Relaxed surfaces of Zr6ON2 (P-31m)

Miller indices refer to the conventional cell with roughly a = 5.7 Å, c = 5.2 Å. A slab's termination, or an adsorbate's site, needn't be the most stable one. Unless it was free, the lattice is the bulk crystal's, which may come from another functional.

A (11-21) slab (20 N, 10 O and 60 Zr atoms), relaxed in r2SCAN:
90
Lattice="7.6821 0 0 -2.912 15.0857 0 0 0 27.4109" pbc="T T F"
O -2.789 14.989 8.135
Zr -1.222 13.7 8.527
Zr 0.224 6.151 8.572
N -1.134 11.544 8.623
N 0.912 14.03 8.624
Zr 3.683 1.167 8.716
Zr 5.766 3.768 8.673
N 0.303 4.009 8.664
N 2.337 6.464 8.668
Zr 2.174 8.698 8.672
Zr 4.343 11.236 8.717
Zr 0.492 1.809 8.974
Zr 4.526 6.645 9
Zr -0.877 9.357 9.002
Zr 3.106 14.247 8.969
Zr 2.557 4.225 9.058
Zr 1.108 11.768 9.052
O 4.131 2.921 9.989
O 2.698 10.464 9.975
Zr 5.754 1.592 11.005
Zr 0.122 4.111 11.043
Zr 2.208 6.639 11.044
Zr 4.307 9.124 10.998
Zr -1.32 11.662 11.029
Zr 0.756 14.176 11.027
N 0.324 1.832 11.179
N 4.48 6.871 11.188
N -1.122 9.38 11.191
N 3.035 14.415 11.181
Zr -0.956 7.121 11.378
Zr 2.552 2.081 11.47
Zr 4.652 4.625 11.463
Zr 1.116 9.635 11.458
Zr 3.218 12.179 11.463
Zr -2.406 14.671 11.484
O 0.614 5.83 12.479
O -0.835 13.378 12.472
Zr 0.144 1.999 13.468
Zr 2.217 4.506 13.49
Zr 4.272 7.018 13.461
Zr -1.312 9.559 13.456
Zr 0.763 12.056 13.498
Zr 2.835 14.564 13.465
N 2.383 2.252 13.706
N 4.462 4.78 13.705
N 0.924 9.799 13.706
N 3.01 12.319 13.705
Zr 2.573 0.013 13.95
Zr 4.629 2.526 13.921
Zr 6.701 5.033 13.943
Zr 1.099 7.554 13.946
Zr 3.171 10.062 13.913
Zr 5.245 12.558 13.955
O 6.232 1.202 14.932
O 4.768 8.74 14.939
Zr 2.193 2.407 15.948
Zr 4.293 4.95 15.941
Zr -1.343 7.447 15.926
Zr 0.715 9.939 15.948
Zr 2.818 12.482 15.953
Zr -2.793 14.996 16.033
N 2.366 0.161 16.223
N 6.521 5.2 16.232
N 0.898 7.702 16.23
N 5.056 12.738 16.22
Zr 4.637 0.393 16.367
Zr 6.723 2.92 16.368
Zr 1.092 5.44 16.405
Zr 3.177 7.941 16.384
Zr 5.254 10.456 16.382
Zr -0.374 12.993 16.412
O 2.714 4.111 17.421
O 1.236 11.653 17.436
Zr 2.319 0.387 18.411
Zr 4.288 2.807 18.353
Zr 6.354 5.223 18.436
Zr 0.827 7.871 18.442
Zr 2.826 10.349 18.359
Zr 4.81 12.76 18.409
N 4.509 0.568 18.743
N 6.542 3.022 18.747
Zr 1.079 3.264 18.738
Zr 3.163 5.865 18.695
Zr -0.409 10.881 18.694
Zr 1.759 13.419 18.739
Zr 6.622 0.881 18.838
N 3.021 8.087 18.787
N 5.067 10.574 18.787
Zr 5.155 8.417 18.884
O -0.96 7.128 19.276

A (11-21) slab (10 N, 5 O and 30 Zr atoms), relaxed in r2SCAN with the first 18 atoms held:
45
Lattice="7.6821 0 0 1.456 7.5429 0 0 0 26.3967" pbc="T T F"
O 5.607 4.628 11.45
Zr 3.676 0.909 12.464
Zr 1.589 3.437 12.464
Zr 7.207 5.949 12.478
N 5.916 0.656 12.691
N 1.766 5.685 12.691
Zr 0.475 0.392 12.904
Zr 6.093 2.904 12.918
Zr 4.006 5.432 12.918
O 2.075 1.713 13.932
Zr 5.74 0.522 14.947
Zr 1.6 5.537 14.947
Zr 3.676 3.034 14.96
N 5.916 2.77 15.173
N 3.841 5.284 15.173
Zr 8.157 2.517 15.4
Zr 6.082 5.02 15.387
Zr 4.018 7.532 15.4
Zr 5.217 4.306 7.553
Zr 7.16 1.756 7.676
N 7.327 3.986 7.654
N 5.302 6.439 7.654
Zr 3.081 6.697 7.676
Zr 4.086 1.08 7.99
Zr 1.835 3.807 7.99
Zr 7.548 6.23 8.061
O 9.135 7.541 8.962
Zr 1.608 1.327 9.978
Zr 7.202 3.818 10.033
Zr 5.113 6.348 10.033
N 3.857 1.073 10.182
N 1.785 3.584 10.182
Zr 6.097 0.825 10.449
Zr 4.033 3.329 10.362
Zr 1.966 5.83 10.449
O 7.704 6.359 16.423
Zr 0.146 0.121 17.389
Zr 5.808 2.61 17.431
Zr 3.664 5.208 17.431
Zr 8.159 4.592 17.701
Zr 6.055 7.14 17.701
N 8.02 2.375 17.79
N 3.852 7.425 17.79
Zr 2.483 2.049 17.9
O 4.037 3.332 18.332

A (0001) slab (6 N, 3 O and 18 Zr atoms), relaxed in r2SCAN with the first 9 atoms held:
27
Lattice="5.6468 0 0 -2.8234 4.8903 0 0 0 29.2909" pbc="T T F"
O 0 0 12.708
Zr 1.893 0 14.043
Zr -0.946 1.639 14.043
Zr 1.877 3.251 14.043
N 2.823 1.63 15.313
N 0 3.26 15.313
Zr 3.754 0 16.582
Zr 0.946 1.639 16.582
Zr -1.877 3.251 16.582
O 0 0 7.902
Zr 1.849 0 8.858
Zr -0.925 1.602 8.858
Zr 1.899 3.289 8.858
N 2.823 1.63 10.162
N 0 3.26 10.162
Zr 3.743 0 11.365
Zr 0.952 1.649 11.365
Zr -1.871 3.241 11.365
O 0 0 17.926
Zr 1.888 0 19.263
Zr -0.944 1.635 19.263
Zr 1.879 3.255 19.263
N 2.823 1.63 20.492
N 0 3.26 20.492
Zr 3.662 0 21.791
Zr 0.992 1.719 21.791
Zr -1.831 3.172 21.791

A (10-10) slab (6 N, 3 O and 18 Zr atoms), relaxed in r2SCAN with the first 9 atoms held:
27
Lattice="5.2085 0 0 0 5.6468 0 0 0 28.0407" pbc="T T F"
Zr 1.335 0.946 12.399
N 2.604 2.823 12.39
Zr 3.874 4.7 12.399
N 2.604 0 14.02
Zr 3.874 1.877 14.011
Zr 1.335 3.77 14.011
Zr 1.335 0.931 15.65
O 0 2.823 15.65
Zr 3.874 4.716 15.65
Zr 3.727 1.712 7.533
Zr 1.481 3.935 7.533
N 2.604 0 7.755
N 2.604 2.823 9.047
Zr 1.208 1.018 9.125
Zr 4.001 4.629 9.125
O 0 0 10.773
Zr 3.846 1.893 10.771
Zr 1.363 3.754 10.771
N 2.604 0 17.27
Zr 3.878 1.877 17.28
Zr 1.33 3.769 17.28
Zr 1.353 0.958 18.881
Zr 3.855 4.689 18.881
N 2.604 2.823 19.019
O 0 0 20.386
Zr 4.005 1.746 20.382
Zr 1.203 3.901 20.382

A (10-11) slab (6 N, 3 O and 18 Zr atoms), relaxed in r2SCAN:
27
Lattice="5.6468 0 0 2.8234 7.1445 0 0 0 25.0436" pbc="T T F"
Zr 4.617 6.532 7.685
Zr 1.043 2.344 8.228
N 5.652 0.369 8.324
Zr 7.628 5.447 8.786
O 2.822 3.331 8.97
Zr 3.79 1.245 9.196
N 5.671 6.372 9.517
Zr 4.743 4.268 9.811
Zr 0.964 0.168 10.485
Zr 1.881 3.158 11.091
Zr 6.553 6.187 11.588
N 5.651 4.125 11.91
Zr 4.693 2.09 12.253
O 0 0 12.522
Zr 3.777 5.054 12.79
N 2.819 3.019 13.133
Zr 1.917 0.958 13.455
Zr 6.59 3.986 13.952
Zr 7.507 6.976 14.559
Zr 3.728 2.876 15.233
N 2.799 0.772 15.527
Zr 4.68 5.899 15.848
O 5.648 3.814 16.074
Zr 0.842 1.697 16.257
N 2.818 6.775 16.719
Zr 7.427 4.801 16.816
Zr 3.854 0.612 17.359

A (11-22) slab (12 N, 6 O and 36 Zr atoms), relaxed in r2SCAN:
54
Lattice="7.6821 0 0 0 9.7806 0 0 0 25.1758" pbc="T T F"
Zr 6.338 0 7.659
N 0.361 1.586 7.732
Zr 6.439 3.14 7.67
Zr 6.439 6.641 7.67
N 0.361 8.194 7.732
O 4.153 0 8.018
Zr 1.781 0 8.087
Zr 1.764 3.23 8.2
Zr 1.764 6.55 8.2
Zr 4.297 1.641 9.417
Zr 4.347 4.89 9.4
Zr 4.297 8.139 9.417
N 5.9 3.248 9.729
O 2.084 4.89 9.655
N 5.9 6.532 9.729
Zr 7.475 4.89 9.977
Zr 7.489 1.624 10.075
Zr 7.489 8.157 10.075
Zr 2.3 0 11.331
Zr 2.274 3.263 11.315
Zr 2.274 6.518 11.315
N 3.827 1.637 11.645
N 3.827 8.144 11.645
O 7.674 0 11.657
Zr 5.378 0 11.946
Zr 5.401 3.229 11.897
Zr 5.401 6.551 11.897
Zr 0.228 4.89 13.23
Zr 0.206 1.661 13.279
Zr 0.206 8.12 13.279
N 1.78 3.254 13.531
O 5.614 4.89 13.519
N 1.78 6.527 13.531
Zr 3.307 4.89 13.845
Zr 3.333 1.628 13.861
Zr 3.333 8.153 13.861
Zr 5.8 3.267 15.101
Zr 5.8 6.514 15.101
Zr 5.814 0 15.199
N 7.388 1.642 15.447
N 7.388 8.139 15.447
O 3.523 0 15.52
Zr 1.26 0 15.775
Zr 1.31 3.249 15.759
Zr 1.31 6.532 15.759
Zr 3.842 1.66 16.976
Zr 3.842 8.121 16.976
Zr 3.825 4.89 17.089
O 1.454 4.89 17.158
N 5.246 3.304 17.444
N 5.246 6.477 17.444
Zr 6.85 1.75 17.506
Zr 6.951 4.89 17.517
Zr 6.85 8.03 17.506

A (21-31) slab (12 N, 6 O and 36 Zr atoms), relaxed in r2SCAN with the first 21 atoms held:
54
Lattice="7.6821 0 0 2.6947 10.7483 0 0 0 25.1765" pbc="T T F"
Zr 6.712 9.355 10.709
Zr 7.827 6.291 10.984
N 2.385 6.597 11.13
Zr 4.626 6.895 11.293
O 0 0 11.421
Zr 5.751 3.853 11.548
N 7.992 4.151 11.711
Zr 2.55 4.457 11.857
Zr 3.664 1.393 12.132
Zr 8.168 2.016 12.451
Zr 4.295 9.7 12.726
N 6.536 10.007 12.872
Zr 8.776 10.305 13.035
O 4.151 3.409 13.162
Zr 2.22 7.262 13.29
N 4.46 7.56 13.453
Zr 6.701 7.867 13.599
Zr 7.815 4.802 13.874
Zr 4.637 5.426 14.193
Zr 5.751 2.361 14.468
N 7.992 2.668 14.614
Zr 10.076 10.177 7.573
N 4.451 10.34 7.682
Zr 6.512 10.694 7.827
Zr 7.854 7.931 8.206
N 2.364 8.15 8.157
O 2.18 3.992 8.509
Zr 4.625 8.329 8.499
Zr 5.782 5.353 8.837
Zr 2.531 6.027 8.96
Zr 3.762 2.839 9.175
N 5.91 3.215 9.32
Zr 8.102 3.507 9.551
O 6.232 7.341 9.686
Zr 1.564 0.392 9.868
N 3.841 0.732 9.863
Zr 6.104 1.033 10.024
Zr 9.871 8.739 10.447
Zr 2.568 2.932 14.707
O 8.327 6.787 14.922
Zr 6.402 10.646 15.028
N 5.914 0.217 15.249
Zr 0.461 0.536 15.348
Zr 4.308 8.186 15.674
Zr 8.769 8.802 15.778
Zr 2.24 5.72 16.118
Zr 6.687 6.292 16.38
O 4.72 10.255 16.409
N 4.483 6.048 16.463
Zr 7.928 3.36 16.701
N 2.455 3.548 16.982
Zr 4.563 3.928 17.012
Zr 5.725 1.036 17.278
Zr 2.609 1.37 17.409
